Relaxed surfaces of As4Si27 (I-43m)

Miller indices refer to the conventional cell with roughly a = 10.8 Å. A slab's termination, or an adsorbate's site, needn't be the most stable one. Unless it was free, the lattice is the bulk crystal's, which may come from another functional.

A (110) slab (8 As and 54 Si atoms), relaxed in r2SCAN with the first 31 atoms held:
62
Lattice="9.3959 0 0 -3.132 8.8585 0 0 0 27.4671" pbc="T T F"
Si 5.466 4.422 10.747
Si 2.347 6.627 10.747
Si 6.264 2.215 10.776
Si 8.611 2.198 10.805
Si 3.102 4.387 10.768
Si 0 6.644 10.776
Si 6.234 8.816 10.783
Si -0.798 8.851 10.805
Si 3.156 1.084 12.734
Si 5.513 1.103 12.702
Si -0.03 3.337 12.734
Si 2.334 3.301 12.715
Si -0.798 5.565 12.702
Si 6.234 5.564 12.661
Si 3.168 7.732 12.661
As 5.547 7.845 12.855
As 2.151 0 14.612
As -0.717 2.028 14.612
Si 6.3 2.253 14.612
Si 3.132 4.429 14.612
Si 5.479 4.462 14.612
Si 0.024 6.691 14.612
Si 2.381 6.653 14.612
As 5.547 7.845 16.368
Si 3.156 1.084 16.489
Si 5.513 1.103 16.522
Si -0.03 3.337 16.489
Si 2.334 3.301 16.509
Si -0.798 5.565 16.522
Si 6.234 5.564 16.563
Si 3.168 7.732 16.563
Si 2.45 0.219 6.689
Si -0.611 2.383 6.689
As 5.184 4.201 7.122
As 2.233 6.288 7.122
Si 0.247 0.349 7.419
Si 6.622 2.462 7.514
Si 0.114 7.064 7.514
As 2.468 3.49 8.641
Si 3.077 1.098 8.814
Si 0.01 3.267 8.814
Si 6.214 5.481 8.807
Si 3.096 7.686 8.807
Si 5.449 7.706 8.822
Si 5.431 1.029 8.878
Si -0.84 5.464 8.878
Si 8.582 2.15 18.387
Si 3.121 4.414 18.441
Si -0.834 8.807 18.387
Si 6.223 2.167 18.513
Si 5.471 4.393 18.477
Si -0.032 6.59 18.513
Si 2.318 6.623 18.477
Si 6.201 8.769 18.497
Si 3.412 1.37 19.822
Si 0.155 3.674 19.822
Si 6.511 5.88 19.907
Si 3.373 8.098 19.907
As 2.409 3.406 20.525
Si 5.583 1.262 20.643
Si -0.672 5.685 20.643
Si 5.583 7.896 20.618

A (100) slab (8 As and 54 Si atoms), relaxed in r2SCAN:
62
Lattice="10.8494 0 0 0 10.8494 0 0 0 27.6704" pbc="T T F"
As 0.893 0.893 6.832
As 9.957 9.957 6.832
Si 2.191 0.489 8.815
Si 0.489 2.191 8.815
Si 10.361 8.658 8.815
Si 8.658 10.361 8.815
Si 4.107 1.476 9.699
Si 1.476 4.107 9.699
Si 9.373 6.742 9.699
Si 6.742 9.373 9.699
Si 9.462 1.387 9.903
Si 1.387 9.462 9.903
Si 5.425 0 10.983
Si 0 5.425 10.983
Si 2.778 2.778 11.135
Si 8.071 8.071 11.135
Si 8.108 2.741 11.154
Si 2.741 8.108 11.154
Si 0 0 11.262
Si 6.716 1.371 12.424
Si 9.479 4.133 12.424
As 4.191 4.191 12.426
Si 1.371 6.716 12.424
As 6.658 6.658 12.426
Si 4.133 9.479 12.424
Si 1.405 1.405 12.524
Si 9.444 9.444 12.524
Si 8.121 0.052 13.824
Si 5.373 2.696 13.846
Si 10.798 2.728 13.824
Si 2.696 5.373 13.846
Si 8.153 5.476 13.846
Si 0.052 8.121 13.824
Si 5.476 8.153 13.846
Si 2.728 10.798 13.824
Si 6.83 4.02 15.146
Si 4.02 6.83 15.146
As 9.616 1.233 15.245
Si 4.054 1.292 15.247
Si 1.292 4.054 15.247
Si 9.558 6.796 15.247
As 1.233 9.616 15.245
Si 6.796 9.558 15.247
Si 5.425 5.425 16.409
Si 8.203 2.647 16.535
Si 2.683 2.683 16.517
Si 2.647 8.203 16.535
Si 8.166 8.166 16.517
Si 5.425 0 16.687
Si 0 5.425 16.687
Si 4.037 4.037 17.767
Si 6.812 6.812 17.767
Si 6.901 1.318 17.971
Si 9.532 3.948 17.971
Si 1.318 6.901 17.971
Si 3.948 9.532 17.971
Si 5.914 3.234 18.855
Si 7.616 4.936 18.855
Si 3.234 5.914 18.855
Si 4.936 7.616 18.855
As 6.317 4.532 20.838
As 4.532 6.317 20.838

A (211) slab (12 As and 81 Si atoms), relaxed in r2SCAN with the first 47 atoms held:
93
Lattice="9.3959 0 0 0 15.3434 0 0 0 28.5551" pbc="T T F"
As 2.415 7.672 11.369
Si 2.347 3.865 11.539
Si 2.347 11.479 11.539
Si 0.024 0 11.603
Si 2.381 0 11.565
Si 0 3.836 11.556
Si 0.036 7.672 11.594
Si 0 11.508 11.556
Si 3.168 1.951 12.644
Si 5.466 5.775 12.642
Si 5.466 9.569 12.642
Si 3.168 13.392 12.644
Si 3.102 5.794 12.678
Si 3.102 9.549 12.678
As 5.547 1.756 12.757
As 5.547 13.587 12.757
Si 6.234 3.828 13.728
Si 6.234 11.515 13.728
As 8.415 0 13.771
Si 8.598 3.807 13.763
Si 6.264 7.672 13.771
Si 8.611 7.672 13.804
Si 8.598 11.536 13.763
Si 0.024 1.877 14.854
Si 2.381 1.91 14.873
Si 9.366 5.721 14.906
Si 2.334 5.762 14.906
Si 2.334 9.582 14.906
Si 9.366 9.623 14.906
Si 2.381 13.434 14.873
Si 0.024 13.466 14.854
As 5.547 0 15.799
Si 3.168 0 16.024
Si 3.132 3.836 15.985
Si 5.479 3.807 15.969
Si 3.156 7.672 16.032
Si 5.513 7.672 15.994
Si 3.132 11.508 15.985
Si 5.479 11.536 15.969
Si 6.234 1.877 17.107
Si 8.598 1.897 17.071
Si 6.3 5.721 17.073
Si 6.3 9.623 17.073
Si 8.598 13.446 17.071
Si 6.234 13.466 17.107
As 8.679 5.915 17.186
As 8.679 9.428 17.186
As 7.655 0 7.485
Si 2.285 1.828 7.997
Si 2.285 13.515 7.997
Si 0.058 1.202 8.612
Si 0.058 14.142 8.612
Si 5.501 3.81 9.114
Si 5.501 11.534 9.114
Si 3.316 0 9.164
Si 5.774 0 9.286
As 5.079 7.672 9.387
Si 3.274 3.28 9.492
Si 3.274 12.063 9.492
Si 6.094 5.782 10.344
Si 6.094 9.561 10.344
Si 6.191 1.999 10.462
Si 6.191 13.344 10.462
Si 8.525 1.922 10.589
Si 8.525 13.422 10.589
Si 8.392 5.773 10.763
Si 8.392 9.571 10.763
Si 2.333 0 18.165
Si 9.356 3.847 18.189
Si 2.33 3.883 18.214
Si 2.33 11.46 18.214
Si 9.356 11.496 18.189
Si 9.364 0 18.267
As 2.201 7.672 18.254
Si 3.245 5.787 19.227
Si 3.245 9.556 19.227
Si 3.125 1.908 19.254
Si 3.125 13.436 19.254
Si 5.47 1.835 19.368
Si 5.579 5.831 19.357
Si 5.579 9.512 19.357
Si 5.47 13.508 19.368
Si 7.02 7.672 19.845
Si 6.602 3.8 19.911
Si 6.602 11.543 19.911
Si 8.182 0 20.489
Si 8.832 4.071 20.515
Si 8.832 11.272 20.515
Si 0.08 1.847 20.74
Si 0.08 13.497 20.74
Si 5.904 0 20.787
As 2.247 1.273 21.423
As 2.247 14.07 21.423

A (111) slab (16 As and 108 Si atoms), relaxed in r2SCAN with the first 62 atoms held:
124
Lattice="15.3434 0 0 7.6717 13.2878 0 0 0 24.293" pbc="T T F"
As 7.672 4.429 10.072
Si 1.91 1.103 10.302
Si 5.762 1.136 10.255
Si 9.582 1.136 10.255
Si 13.434 1.103 10.302
Si 3.865 4.422 10.255
Si 11.479 4.422 10.255
Si 15.343 4.462 10.268
Si 5.775 7.73 10.255
Si 9.569 7.73 10.255
As 13.587 7.845 10.336
As 17.1 7.845 10.336
As 15.343 10.886 10.336
Si 7.672 11.082 10.302
Si 11.536 11.057 10.268
Si 19.15 11.057 10.268
Si 13.392 5.564 11.023
Si 17.295 5.564 11.023
Si 11.515 8.816 11.023
Si 19.172 8.816 11.023
Si 13.466 12.195 11.023
Si 17.221 12.195 11.023
Si 3.836 2.215 11.053
Si 11.508 2.215 11.053
Si 7.672 2.261 11.077
Si 15.343 2.253 11.089
Si 5.794 5.513 11.077
Si 9.549 5.513 11.077
Si 7.672 8.859 11.053
Si 9.623 12.161 11.089
Si 21.064 12.161 11.089
As 15.343 8.859 13.204
Si 3.807 2.198 13.4
Si 7.672 2.224 13.434
Si 11.536 2.198 13.4
Si 5.762 5.532 13.434
Si 9.582 5.532 13.434
Si 13.434 5.565 13.387
Si 17.253 5.565 13.387
Si 7.672 8.892 13.4
Si 11.536 8.851 13.387
Si 19.15 8.851 13.387
Si 13.446 12.159 13.387
Si 17.241 12.159 13.387
As 15.343 2.028 13.468
As 9.428 12.274 13.468
As 21.259 12.274 13.468
Si 7.672 0 14.185
Si 5.721 3.303 14.221
Si 9.623 3.303 14.221
Si 13.466 3.337 14.155
Si 17.221 3.337 14.155
Si 3.836 6.644 14.185
Si 11.508 6.644 14.185
Si 7.672 6.682 14.221
Si 15.343 6.691 14.209
Si 13.466 9.942 14.209
Si 17.221 9.942 14.209
Si 9.623 9.994 14.155
Si 21.064 9.994 14.155
Si 11.5 13.245 14.155
Si 19.187 13.245 14.155
As 5.62 3.244 6.684
As 9.724 3.244 6.684
As 7.672 6.799 6.684
As 0 0 6.834
Si 15.343 6.714 6.8
Si 13.487 9.931 6.8
Si 17.2 9.931 6.8
Si 13.454 3.34 7.536
Si 17.232 3.34 7.536
Si 9.62 9.982 7.536
Si 21.067 9.982 7.536
Si 11.509 13.254 7.536
Si 19.178 13.254 7.536
Si 11.537 6.661 7.671
Si 19.15 6.661 7.671
Si 15.343 13.254 7.671
Si 15.343 4.621 7.843
Si 11.673 10.977 7.843
Si 19.014 10.977 7.843
Si 1.844 1.064 7.937
Si 13.5 1.064 7.937
Si 5.723 1.246 7.887
Si 9.62 1.246 7.887
Si 3.94 4.334 7.887
Si 11.403 4.334 7.887
Si 5.889 7.708 7.887
Si 9.455 7.708 7.887
Si 13.554 7.825 7.875
Si 17.133 7.825 7.875
Si 15.343 10.925 7.875
Si 7.672 11.159 7.937
Si 13.611 3.257 16.536
Si 17.075 3.257 16.536
Si 9.627 10.159 16.536
Si 21.06 10.159 16.536
Si 11.359 13.159 16.536
Si 19.328 13.159 16.536
Si 7.672 0.004 16.577
Si 15.343 6.534 16.587
Si 3.839 6.642 16.577
Si 11.504 6.642 16.577
Si 13.33 10.021 16.587
Si 17.357 10.021 16.587
Si 5.633 1.086 16.732
Si 9.71 1.086 16.732
As 5.89 3.401 16.651
As 9.453 3.401 16.651
Si 3.757 4.335 16.732
Si 11.587 4.335 16.732
As 7.672 6.486 16.651
Si 5.795 7.867 16.732
Si 9.548 7.867 16.732
As 0 0 16.758
Si 13.454 7.767 17.099
Si 17.233 7.767 17.099
Si 15.343 11.041 17.099
Si 1.925 1.111 17.488
Si 13.419 1.111 17.488
Si 7.672 11.065 17.488
Si 15.343 4.417 17.627
Si 11.497 11.079 17.627
Si 19.19 11.079 17.627

A (111) slab (16 As and 108 Si atoms), relaxed in r2SCAN with the first 62 atoms held:
124
Lattice="15.3434 0 0 7.6717 13.2878 0 0 0 24.293" pbc="T T F"
As 7.672 4.429 10.072
Si 1.91 1.103 10.302
Si 5.762 1.136 10.255
Si 9.582 1.136 10.255
Si 13.434 1.103 10.302
Si 3.865 4.422 10.255
Si 11.479 4.422 10.255
Si 15.343 4.462 10.268
Si 5.775 7.73 10.255
Si 9.569 7.73 10.255
As 13.587 7.845 10.336
As 17.1 7.845 10.336
As 15.343 10.886 10.336
Si 7.672 11.082 10.302
Si 11.536 11.057 10.268
Si 19.15 11.057 10.268
Si 13.392 5.564 11.023
Si 17.295 5.564 11.023
Si 11.515 8.816 11.023
Si 19.172 8.816 11.023
Si 13.466 12.195 11.023
Si 17.221 12.195 11.023
Si 3.836 2.215 11.053
Si 11.508 2.215 11.053
Si 7.672 2.261 11.077
Si 15.343 2.253 11.089
Si 5.794 5.513 11.077
Si 9.549 5.513 11.077
Si 7.672 8.859 11.053
Si 9.623 12.161 11.089
Si 21.064 12.161 11.089
As 15.343 8.859 13.204
Si 3.807 2.198 13.4
Si 7.672 2.224 13.434
Si 11.536 2.198 13.4
Si 5.762 5.532 13.434
Si 9.582 5.532 13.434
Si 13.434 5.565 13.387
Si 17.253 5.565 13.387
Si 7.672 8.892 13.4
Si 11.536 8.851 13.387
Si 19.15 8.851 13.387
Si 13.446 12.159 13.387
Si 17.241 12.159 13.387
As 15.343 2.028 13.468
As 9.428 12.274 13.468
As 21.259 12.274 13.468
Si 7.672 0 14.185
Si 5.721 3.303 14.221
Si 9.623 3.303 14.221
Si 13.466 3.337 14.155
Si 17.221 3.337 14.155
Si 3.836 6.644 14.185
Si 11.508 6.644 14.185
Si 7.672 6.682 14.221
Si 15.343 6.691 14.209
Si 13.466 9.942 14.209
Si 17.221 9.942 14.209
Si 9.623 9.994 14.155
Si 21.064 9.994 14.155
Si 11.5 13.245 14.155
Si 19.187 13.245 14.155
As 5.701 3.292 6.748
As 9.642 3.292 6.748
As 7.672 6.704 6.748
As 0 0 6.838
Si 15.343 6.708 6.806
Si 13.481 9.934 6.806
Si 17.206 9.934 6.806
Si 13.455 3.342 7.525
Si 17.231 3.342 7.525
Si 9.622 9.982 7.525
Si 21.065 9.982 7.525
Si 11.51 13.252 7.525
Si 19.177 13.252 7.525
Si 11.538 6.661 7.675
Si 19.149 6.661 7.675
Si 15.343 13.253 7.675
Si 1.847 1.067 7.933
Si 13.496 1.067 7.933
Si 5.726 1.25 7.88
Si 9.618 1.25 7.88
Si 3.945 4.334 7.88
Si 11.398 4.334 7.88
Si 15.343 4.621 7.866
Si 5.891 7.704 7.88
Si 9.452 7.704 7.88
Si 13.555 7.826 7.872
Si 17.132 7.826 7.872
Si 15.343 10.924 7.872
Si 11.673 10.977 7.866
Si 19.013 10.977 7.866
Si 7.672 11.155 7.933
Si 13.617 3.266 16.533
Si 17.07 3.266 16.533
Si 9.637 10.16 16.533
Si 21.05 10.16 16.533
Si 11.363 13.15 16.533
Si 19.324 13.15 16.533
Si 7.672 0.011 16.583
As 5.889 3.4 16.647
As 9.455 3.4 16.647
As 7.672 6.488 16.647
Si 15.343 6.52 16.59
Si 3.846 6.638 16.583
Si 11.498 6.638 16.583
Si 13.319 10.028 16.59
Si 17.368 10.028 16.59
As 0 0 16.761
Si 5.632 1.084 16.766
Si 9.711 1.084 16.766
Si 3.754 4.336 16.766
Si 11.589 4.336 16.766
Si 5.794 7.869 16.766
Si 9.549 7.869 16.766
Si 13.454 7.768 17.068
Si 17.232 7.768 17.068
Si 15.343 11.04 17.068
Si 1.928 1.113 17.469
Si 13.416 1.113 17.469
Si 7.672 11.062 17.469
Si 15.343 4.413 17.655
Si 11.494 11.081 17.655
Si 19.193 11.081 17.655

A (411) slab (16 As and 108 Si atoms), relaxed in r2SCAN with the first 46 atoms held:
124
Lattice="15.3434 0 0 -7.6717 16.2741 0 0 0 23.7391" pbc="T T F"
Si -3.828 14.483 10.249
Si 3.828 14.483 10.249
Si 5.762 2.228 10.302
Si 9.582 2.228 10.302
Si 1.91 2.283 10.322
Si 13.434 2.283 10.322
Si 7.672 14.466 10.298
Si -1.951 8.097 10.929
Si 1.951 8.097 10.929
Si 5.794 8.17 10.944
Si 9.549 8.17 10.944
Si -3.807 12.218 10.926
Si 3.807 12.218 10.926
As 0 12.396 10.884
Si 7.672 12.216 10.969
Si 0 1.798 11.628
Si 3.836 1.808 11.577
Si 7.672 1.784 11.624
Si 11.508 1.808 11.577
Si 5.775 5.885 11.552
Si 9.569 5.885 11.552
As -1.756 5.839 11.685
As 1.756 5.839 11.685
As 0 15.708 12.054
Si -1.877 11.724 12.2
Si 1.877 11.724 12.2
Si 5.721 11.79 12.235
Si 9.623 11.79 12.235
Si -3.807 15.819 12.2
Si 3.807 15.819 12.2
Si 7.672 15.794 12.234
Si 3.828 5.442 12.806
Si 11.515 5.442 12.806
Si 7.672 5.425 12.855
Si -1.91 9.461 12.86
Si 1.91 9.461 12.86
Si 5.762 9.515 12.879
Si 9.582 9.515 12.879
As 0 3.355 13.441
Si 3.807 3.177 13.484
Si 7.672 3.175 13.526
Si 11.536 3.177 13.484
Si -5.721 15.33 13.486
Si 5.721 15.33 13.486
Si -1.877 15.403 13.501
Si 1.877 15.403 13.501
Si 3.73 2.285 7.041
Si 11.614 2.285 7.041
As 0 2.323 7.186
Si -5.159 13.583 7.266
Si 5.159 13.583 7.266
Si 0 6.91 7.616
Si -1.922 11.298 7.729
Si 1.922 11.298 7.729
Si -2.884 13.358 7.767
Si 2.884 13.358 7.767
Si 7.672 2.005 7.979
As 7.672 4.421 8.133
Si -2.743 6.565 8.118
Si 2.743 6.565 8.118
Si 5.492 1.14 8.223
Si 9.852 1.14 8.223
Si 3.864 4.484 8.233
Si 11.48 4.484 8.233
Si 5.66 11.616 8.227
Si 9.684 11.616 8.227
Si 1.921 1.251 8.272
Si 13.423 1.251 8.272
Si 0 4.605 8.427
As -1.816 15.096 8.937
As 1.816 15.096 8.937
Si -3.747 10.601 8.997
Si 3.747 10.601 8.997
Si 0 10.827 9.039
Si -5.766 15.136 8.959
Si 5.766 15.136 8.959
Si 7.672 10.82 9.085
As 7.672 8.456 9.477
Si 5.779 4.462 9.639
Si 9.564 4.462 9.639
Si -3.841 8.302 9.568
Si 3.841 8.302 9.568
Si 0 8.416 9.575
Si -1.946 4.547 9.719
Si 1.946 4.547 9.719
Si -1.916 13.121 14.081
Si 1.916 13.121 14.081
Si -3.802 9.236 14.245
Si 3.802 9.236 14.245
Si 7.672 9.442 14.206
As -5.809 13.021 14.245
As 5.809 13.021 14.245
Si 0 9.442 14.255
Si 1.864 2.638 14.78
Si 5.761 2.641 14.823
Si 9.582 2.641 14.823
Si 13.479 2.638 14.78
Si 3.795 6.863 14.754
Si 11.548 6.863 14.754
Si 7.672 7.103 14.807
As 7.672 11.769 15.443
Si 0 13.153 15.415
Si 1.971 0.318 15.479
Si 5.654 0.281 15.548
Si 9.69 0.281 15.548
Si 13.373 0.318 15.479
Si -1.708 6.075 15.507
Si 1.708 6.075 15.507
Si -3.804 13.134 15.602
Si 3.804 13.134 15.602
Si -2.746 11.022 15.686
Si 2.746 11.022 15.686
Si 5.793 6.259 15.842
Si 9.55 6.259 15.842
As 0 7.642 15.844
Si 0 15.477 16.029
Si 7.672 15.459 16.024
Si 0 10.88 16.215
Si -1.203 4.125 16.505
Si 1.203 4.125 16.505
Si -3.871 15.463 16.62
Si 3.871 15.463 16.62
As 6.366 4.121 16.661
As 8.977 4.121 16.661

A (310) slab (12 As and 81 Si atoms), relaxed in r2SCAN with the first 31 atoms held:
93
Lattice="10.8494 0 0 -5.4247 17.1544 0 0 0 23.4073" pbc="T T F"
Si 1.382 1.734 10.434
As 6.667 1.86 10.371
Si 8.132 6.016 10.392
Si 1.341 10.287 10.414
Si 2.718 14.53 10.432
Si 2.718 5.983 10.491
Si 6.766 10.313 10.465
Si -2.718 14.629 10.465
As 4.183 4.216 11.156
Si 5.477 0.007 11.298
Si 9.467 4.279 11.282
Si 0 8.577 11.301
Si 5.425 8.577 11.301
Si -1.382 12.875 11.319
Si -5.373 17.148 11.304
As 4.183 12.938 11.446
Si 8.132 2.525 12.137
Si 6.766 6.842 12.136
Si 2.718 11.172 12.111
Si 2.718 2.624 12.17
Si 1.341 6.867 12.188
Si -2.718 11.139 12.21
As -4.183 15.294 12.231
Si 1.382 15.42 12.168
Si 9.508 0.828 13.022
Si 4.083 0.88 12.996
Si -0.052 5.15 13.023
Si 5.373 5.143 13.01
Si -1.341 9.413 13.036
Si 4.083 9.464 13.011
Si 0 13.724 13.016
As 1.108 8.592 6.903
Si -2.201 13.392 7.011
Si 6.266 9.438 7.077
As 3.968 1.843 7.301
Si 3.481 13.089 7.49
Si 0.176 0.08 7.691
Si 5.7 0.129 7.749
Si 9.65 2.386 7.715
Si -1.53 4.879 7.674
As -1.167 11.219 7.673
Si 5.053 14.912 7.804
Si -0.383 15.001 7.768
Si 0.143 6.649 7.918
Si 4.324 10.858 7.88
Si 5.835 7.465 8.138
Si 3.988 4.051 8.446
As 6.994 5.327 8.357
Si 2.585 9.336 8.622
Si 1.449 13.67 8.642
Si 2.428 0.592 8.656
Si 7.944 0.866 8.665
Si 1.594 4.909 8.731
Si -2.725 9.6 8.657
Si -3.948 13.706 8.664
Si -1.331 7.725 9.515
Si 4.047 16.357 9.537
Si -0.06 3.38 9.553
Si 4.021 7.707 9.579
Si 0.011 11.997 9.563
Si 5.452 12.039 9.608
Si -1.339 16.294 9.59
Si 6.627 3.363 13.798
Si -2.698 16.366 13.781
Si 1.189 3.384 13.884
Si 8.15 7.666 13.874
Si 1.384 12.078 13.866
Si 2.809 16.185 13.942
Si 2.71 7.774 13.991
As 7.054 11.748 14.275
As 4.452 14.478 14.617
Si 5.293 1.67 14.844
Si -0.128 10.488 14.789
Si -1.159 14.81 14.76
Si -0.187 1.701 14.861
Si 4.057 5.855 14.878
As -1.244 6.045 14.9
Si 5.343 10.115 14.892
Si 2.958 3.76 15.31
Si 7.87 4.447 15.456
Si 1.57 0.199 15.567
Si 2.571 13.273 15.58
Si 7.253 0.512 15.66
Si 6.937 8.482 15.727
Si 3.266 10.978 15.722
Si 1.059 15.415 15.72
Si 6.211 6.233 15.804
As 1.679 9.126 15.84
Si -2.887 13.482 15.795
Si -2.247 11.066 16.06
Si 3.416 1.774 16.38
Si 8.823 2.296 16.388
Si -4.678 15.125 16.352

A (310) slab (12 As and 81 Si atoms), relaxed in r2SCAN with the first 31 atoms held:
93
Lattice="10.8494 0 0 -5.4247 17.1544 0 0 0 23.4073" pbc="T T F"
Si 1.382 1.734 10.434
As 6.667 1.86 10.371
Si 8.132 6.016 10.392
Si 1.341 10.287 10.414
Si 2.718 14.53 10.432
Si 2.718 5.983 10.491
Si 6.766 10.313 10.465
Si -2.718 14.629 10.465
As 4.183 4.216 11.156
Si 5.477 0.007 11.298
Si 9.467 4.279 11.282
Si 0 8.577 11.301
Si 5.425 8.577 11.301
Si -1.382 12.875 11.319
Si -5.373 17.148 11.304
As 4.183 12.938 11.446
Si 8.132 2.525 12.137
Si 6.766 6.842 12.136
Si 2.718 11.172 12.111
Si 2.718 2.624 12.17
Si 1.341 6.867 12.188
Si -2.718 11.139 12.21
As -4.183 15.294 12.231
Si 1.382 15.42 12.168
Si 9.508 0.828 13.022
Si 4.083 0.88 12.996
Si -0.052 5.15 13.023
Si 5.373 5.143 13.01
Si -1.341 9.413 13.036
Si 4.083 9.464 13.011
Si 0 13.724 13.016
As 1.098 8.622 6.923
Si -2.193 13.393 7.026
Si 6.218 9.485 7.132
Si 3.383 13.142 7.119
As 3.996 1.832 7.326
Si 0.212 0.019 7.689
Si 5.71 0.086 7.735
Si 9.668 2.269 7.733
Si -1.474 4.815 7.665
As -1.163 11.223 7.698
Si 5.005 14.882 7.798
Si -0.366 14.967 7.797
Si 0.158 6.652 7.916
Si 4.282 10.963 7.895
Si 5.848 7.468 8.127
As 7.005 5.308 8.362
Si 4.016 4.043 8.47
Si 2.611 9.361 8.628
Si 1.516 13.656 8.605
Si 2.428 0.597 8.657
Si 7.929 0.819 8.683
Si 1.604 4.912 8.724
Si -2.73 9.602 8.654
Si -3.958 13.716 8.665
Si -0.07 3.386 9.545
Si -1.334 7.728 9.507
Si 4.029 7.705 9.572
Si 0.04 12.021 9.565
Si 5.463 12.028 9.619
Si -1.341 16.293 9.59
Si 4.047 16.336 9.551
Si 6.63 3.373 13.786
Si -2.713 16.357 13.796
Si 1.194 3.389 13.882
Si 8.17 7.652 13.867
Si 1.383 12.077 13.879
Si 2.718 7.771 13.986
Si 2.773 16.2 13.957
As 7.097 11.707 14.314
As 4.384 14.432 14.598
Si 5.284 1.703 14.84
Si -0.106 10.463 14.788
Si -1.14 14.833 14.767
Si -0.215 1.733 14.86
Si 4.068 5.865 14.878
As -1.235 6.034 14.899
Si 5.394 10.043 14.901
Si 2.961 3.776 15.312
Si 7.875 4.438 15.451
Si 1.6 0.31 15.571
Si 3.332 10.923 15.642
Si 7.237 0.575 15.684
Si 6.977 8.435 15.734
Si 2.555 13.167 15.673
Si 1.111 15.459 15.732
Si 6.218 6.213 15.825
As 1.714 9.109 15.832
Si -2.801 13.447 15.807
Si -4.523 15.158 15.906
Si -2.213 10.983 16.098
Si 8.818 2.319 16.421
Si 3.458 1.832 16.454

A (321) slab (16 As and 108 Si atoms), relaxed in r2SCAN with the first 70 atoms held:
124
Lattice="9.3959 0 0 -3.132 23.4374 0 0 0 28.6226" pbc="T T F"
Si 3.102 10.464 11.43
Si 2.334 16.306 11.448
Si 6.288 4.648 11.457
Si 8.645 4.613 11.47
Si 5.466 10.436 11.46
Si -0.03 16.28 11.48
Si -0.751 22.18 11.482
Si 6.288 22.173 11.519
Si 0 2.511 12.198
Si 2.347 2.543 12.187
Si 6.288 8.335 12.167
Si -0.751 8.364 12.192
Si 3.132 14.23 12.198
Si 5.479 14.224 12.23
Si 0.036 20.06 12.173
As 2.415 20.23 12.32
As 2.415 6.313 12.739
Si 3.168 0.455 12.91
Si 6.234 12.099 12.943
Si 3.102 18.012 12.882
Si 5.466 18.026 12.921
As 5.547 0.242 12.984
Si 0.036 6.271 12.96
Si -0.798 12.14 12.952
Si 5.466 4.21 13.631
Si 0 10.045 13.647
Si 2.347 10.019 13.626
As 5.283 21.763 13.647
Si 3.102 4.222 13.67
Si -0.798 15.891 13.674
Si 6.234 15.931 13.681
Si 6.234 2.093 14.329
Si 5.466 7.936 14.348
Si 8.598 2.066 14.36
Si 3.102 7.909 14.379
Si 0.024 13.802 14.418
Si 2.381 13.81 14.381
Si -0.751 19.679 14.369
Si 6.288 19.715 14.357
Si 6.264 5.859 15.097
Si 8.611 5.853 15.13
Si 3.168 11.69 15.072
Si 0 17.578 15.097
Si 2.347 17.609 15.086
Si -3.108 23.402 15.067
Si -0.751 23.43 15.091
As 5.547 11.86 15.219
As 2.415 21.38 15.639
Si -0.03 3.729 15.843
Si 6.234 9.641 15.782
Si -0.798 9.656 15.82
Si 3.168 15.522 15.81
Si 2.334 3.769 15.852
As 5.547 15.309 15.883
Si 0.036 21.338 15.86
Si 5.479 1.649 16.525
Si 3.132 1.674 16.547
As -0.981 13.393 16.547
Si 5.466 19.277 16.53
Si 2.334 7.52 16.574
Si -0.03 7.561 16.581
Si 3.102 19.289 16.569
Si 6.234 17.16 17.229
Si 5.466 23.003 17.247
Si 3.156 5.432 17.318
Si 5.513 5.439 17.281
Si 0.024 11.344 17.257
Si 2.381 11.309 17.269
Si -0.798 17.133 17.259
Si 3.102 22.976 17.279
As 5.131 22.522 6.808
Si -0.589 21.045 7.477
Si 3.088 21.47 7.454
Si 2.387 1.113 8.094
Si -2.79 21.394 8.268
Si 2.518 19.106 8.474
Si 0.191 0.299 8.647
Si 0.229 19.383 8.792
Si 5.673 16.813 8.928
Si -0.009 22.544 9.283
Si 2.303 22.581 9.361
Si 3.488 17.233 9.59
As -0.697 14.68 9.809
Si 3.042 2.398 9.95
Si 5.55 20.479 10.124
Si 3.207 20.573 10.155
Si 6.433 15.131 10.341
Si 5.255 2.829 10.36
Si 2.513 12.588 10.523
Si 6.312 0.814 10.727
Si 8.645 0.789 10.745
Si 6.281 18.331 10.706
Si -0.745 18.394 10.691
As 5.169 6.656 10.902
Si 0.325 12.977 11.115
Si 0.352 15.108 17.421
Si 3.477 9.312 17.505
Si -0.824 20.863 17.938
Si 6.306 3.328 18.023
Si 6.475 7.408 18.049
Si 2.546 14.709 17.999
As 8.745 3.537 18.141
Si 5.681 9.584 18.139
Si 6.213 20.907 18.069
Si 2.293 1.122 18.736
Si -0.054 1.26 18.745
As -0.801 6.854 18.678
Si 0.002 18.817 18.676
Si 2.341 18.812 18.777
Si 3.401 16.727 18.857
As 2.153 4.733 19.326
Si 5.652 16.416 19.429
Si -0.007 22.463 19.393
Si 3.519 2.913 19.524
Si 2.329 22.378 19.478
Si 6.322 18.53 20.109
Si 5.045 20.404 20.235
Si 6.529 0.822 20.289
Si 5.699 2.996 20.289
Si 2.772 20.321 20.531
Si 6.325 22.178 20.82
As -0.911 18.967 20.912
Si 8.742 0.938 21.025
As -0.911 21.466 21.4
